Relaxed structures from a DFT study of HBr adsorbed on Si(100)-(2×1), with one NH2 and one H on each dimer, and every NH2 on the same side of the row

They can include metastable forms and reference structures, such as a clean host or a free molecule. Learned potentials proposed many of the starting structures, and made any amorphous part.

A slab (BrH29N4Si56), relaxed in r2SCAN+rVV10 with the first 32 atoms held:
90
Lattice="10.8715 0 0 0 10.8715 0 0 0 28" pbc="T T F"
H 0.806 0.806 5.006
H 6.239 0.804 5
H 1.912 1.912 5.006
H 7.35 1.914 5
H 3.524 3.524 5.006
H 8.957 3.522 5
H 4.63 4.63 5.006
H 10.068 4.632 5
H 0.804 6.239 5
H 6.242 6.242 5.006
H 7.348 7.348 5.006
H 1.914 7.35 5
H 3.522 8.957 5
H 8.959 8.959 5.006
H 4.632 10.068 5
H 10.066 10.066 5.006
Si 0 0 5.928
Si 5.436 0 5.928
Si 2.718 2.718 5.928
Si 8.154 2.718 5.928
Si 0 5.436 5.928
Si 5.436 5.436 5.928
Si 2.718 8.154 5.928
Si 8.154 8.154 5.928
Si 4.077 1.359 7.287
Si 9.513 1.359 7.287
Si 1.359 4.077 7.287
Si 6.795 4.077 7.287
Si 4.077 6.795 7.287
Si 9.513 6.795 7.287
Si 1.359 9.513 7.287
Si 6.795 9.513 7.287
Si 8.131 0.025 8.644
Si 5.459 2.699 8.644
Si 10.847 2.742 8.643
Si 8.173 5.414 8.644
Si 2.696 5.46 8.645
Si 0.026 8.132 8.643
Si 5.413 8.175 8.644
Si 2.74 10.846 8.642
Si 1.357 1.356 9.914
Si 4.082 4.083 9.923
Si 6.791 6.792 9.924
Si 9.517 9.514 9.916
Si 6.795 1.363 10.081
Si 9.51 4.078 10.081
Si 1.362 6.798 10.084
Si 4.074 9.508 10.083
Si 2.724 2.708 11.223
Si 8.163 8.148 11.228
Si 0.003 10.87 11.239
Si 5.435 5.439 11.258
Si 8.158 2.716 11.484
Si 0.004 5.433 11.475
Si 2.726 8.145 11.494
Si 5.441 10.864 11.471
Si 9.603 1.297 12.731
Si 4.008 1.425 12.713
Si 1.452 4.007 12.704
Si 6.725 4.147 12.738
Si 9.445 6.865 12.723
Si 6.891 9.448 12.707
Si 1.287 9.583 12.728
Si 4.168 6.734 12.766
Si 2.212 0.509 13.935
Si 4.924 3.213 13.937
Si 7.652 5.946 13.947
Si 10.357 8.664 13.938
Si 0.528 2.241 13.961
Si 3.222 4.935 13.97
Si 5.977 7.69 13.982
Si 8.665 10.392 13.964
H 2.593 0.137 15.335
H 5.296 2.804 15.327
H 8.052 5.572 15.342
H 10.735 8.284 15.338
N 8.326 0.011 15.602
N 0.236 2.762 15.604
N 2.819 5.362 15.615
N 5.733 8.254 15.611
H 7.865 0.905 15.711
H 10.522 3.583 15.701
H 5.173 9.09 15.72
H 2.438 6.288 15.761
H 2.243 4.685 16.104
H 10.767 2.048 16.237
H 7.845 10.193 16.17
H 5.46 7.568 16.305
Br 5.218 5.218 17.564
H 6.349 5.231 18.434

A slab (BrH29N4Si56), relaxed in r2SCAN+rVV10 with the first 32 atoms held:
90
Lattice="10.8715 0 0 0 10.8715 0 0 0 28" pbc="T T F"
H 0.806 0.806 5.006
H 6.239 0.804 5
H 1.912 1.912 5.006
H 7.35 1.914 5
H 3.524 3.524 5.006
H 8.957 3.522 5
H 4.63 4.63 5.006
H 10.068 4.632 5
H 0.804 6.239 5
H 6.242 6.242 5.006
H 7.348 7.348 5.006
H 1.914 7.35 5
H 3.522 8.957 5
H 8.959 8.959 5.006
H 4.632 10.068 5
H 10.066 10.066 5.006
Si 0 0 5.928
Si 5.436 0 5.928
Si 2.718 2.718 5.928
Si 8.154 2.718 5.928
Si 0 5.436 5.928
Si 5.436 5.436 5.928
Si 2.718 8.154 5.928
Si 8.154 8.154 5.928
Si 4.077 1.359 7.287
Si 9.513 1.359 7.287
Si 1.359 4.077 7.287
Si 6.795 4.077 7.287
Si 4.077 6.795 7.287
Si 9.513 6.795 7.287
Si 1.359 9.513 7.287
Si 6.795 9.513 7.287
Si 8.132 0.028 8.645
Si 5.464 2.701 8.646
Si 10.842 2.743 8.64
Si 8.165 5.415 8.646
Si 2.7 5.461 8.645
Si 0.027 8.137 8.644
Si 5.413 8.17 8.645
Si 2.742 10.838 8.64
Si 1.348 1.345 9.898
Si 4.094 4.093 9.925
Si 6.785 6.79 9.937
Si 9.516 9.519 9.918
Si 6.799 1.366 10.087
Si 9.499 4.075 10.079
Si 1.369 6.804 10.081
Si 4.076 9.5 10.083
Si -0.001 0.007 11.248
Si 2.734 2.69 11.182
Si 8.165 8.15 11.224
Si 5.434 5.443 11.294
Si 10.86 5.449 11.449
Si 8.151 2.725 11.506
Si 2.73 8.143 11.508
Si 5.447 10.854 11.461
Si 1.425 3.982 12.627
Si 4.012 1.42 12.681
Si 9.432 6.86 12.719
Si 6.892 9.44 12.703
Si 1.282 9.584 12.731
Si 9.595 1.297 12.755
Si 6.731 4.159 12.783
Si 4.18 6.758 12.819
Si 3.224 4.86 13.844
Si 2.229 0.51 13.921
Si 0.549 2.24 13.943
Si 10.353 8.657 13.933
Si 4.935 3.17 13.955
Si 7.666 5.955 14.001
Si 6.006 7.712 14.045
Si 8.656 10.384 13.978
H 2.612 0.163 15.327
H 5.225 2.693 15.332
H 10.74 8.268 15.328
H 8.167 5.58 15.353
N 0.35 2.853 15.589
N 2.534 5.12 15.567
N 5.805 8.387 15.619
N 8.321 10.853 15.613
H 10.425 3.472 15.709
H 1.998 5.981 15.654
H 5.306 9.263 15.699
H 7.923 0.897 15.77
H 1.909 4.335 15.817
H 3.377 5.18 16.223
H 7.832 10.168 16.179
H 0.279 2.135 16.302
H 5.541 7.728 16.35
Br 5.36 5.329 16.809

A slab (H28N4Si56), relaxed in r2SCAN+rVV10 with the first 32 atoms held:
88
Lattice="10.8715 0 0 0 10.8715 0 0 0 28" pbc="T T F"
H 0.806 0.806 5.006
H 6.239 0.804 5
H 1.912 1.912 5.006
H 7.35 1.914 5
H 3.524 3.524 5.006
H 8.957 3.522 5
H 4.63 4.63 5.006
H 10.068 4.632 5
H 0.804 6.239 5
H 6.242 6.242 5.006
H 7.348 7.348 5.006
H 1.914 7.35 5
H 3.522 8.957 5
H 8.959 8.959 5.006
H 4.632 10.068 5
H 10.066 10.066 5.006
Si 0 0 5.928
Si 5.436 0 5.928
Si 2.718 2.718 5.928
Si 8.154 2.718 5.928
Si 0 5.436 5.928
Si 5.436 5.436 5.928
Si 2.718 8.154 5.928
Si 8.154 8.154 5.928
Si 4.077 1.359 7.287
Si 9.513 1.359 7.287
Si 1.359 4.077 7.287
Si 6.795 4.077 7.287
Si 4.077 6.795 7.287
Si 9.513 6.795 7.287
Si 1.359 9.513 7.287
Si 6.795 9.513 7.287
Si 8.131 0.024 8.644
Si 5.459 2.698 8.644
Si 10.848 2.742 8.643
Si 8.172 5.415 8.644
Si 2.696 5.46 8.645
Si 0.025 8.132 8.643
Si 5.412 8.177 8.645
Si 2.74 10.847 8.642
Si 1.358 1.355 9.915
Si 4.081 4.082 9.922
Si 6.789 6.794 9.925
Si 9.514 9.514 9.919
Si 6.793 1.36 10.082
Si 9.51 4.079 10.078
Si 1.364 6.801 10.084
Si 4.074 9.511 10.083
Si 2.729 2.704 11.226
Si 8.159 8.149 11.234
Si 0.004 10.869 11.239
Si 5.432 5.439 11.254
Si 8.16 2.714 11.478
Si 0.003 5.436 11.472
Si 2.725 8.152 11.493
Si 5.439 10.864 11.477
Si 9.6 1.295 12.727
Si 4.012 1.428 12.725
Si 1.443 4 12.695
Si 6.725 4.141 12.725
Si 9.452 6.871 12.725
Si 6.886 9.447 12.718
Si 1.286 9.585 12.733
Si 4.159 6.733 12.759
Si 2.21 0.514 13.94
Si 4.918 3.237 13.931
Si 7.659 5.936 13.93
Si 10.36 8.667 13.948
Si 0.52 2.242 13.961
Si 3.187 4.948 13.958
Si 5.979 7.667 13.973
Si 8.667 10.391 13.966
H 2.586 0.141 15.342
H 5.295 2.858 15.332
H 8.03 5.565 15.336
H 10.732 8.29 15.347
N 2.569 5.411 15.51
N 8.331 0.02 15.603
N 0.219 2.779 15.597
N 5.748 8.155 15.634
H 7.844 0.902 15.7
H 10.519 3.611 15.68
H 5.074 8.886 15.82
H 2.058 4.704 16.025
H 3.137 5.969 16.13
H 10.728 2.075 16.229
H 7.865 10.198 16.177
H 5.667 7.431 16.334
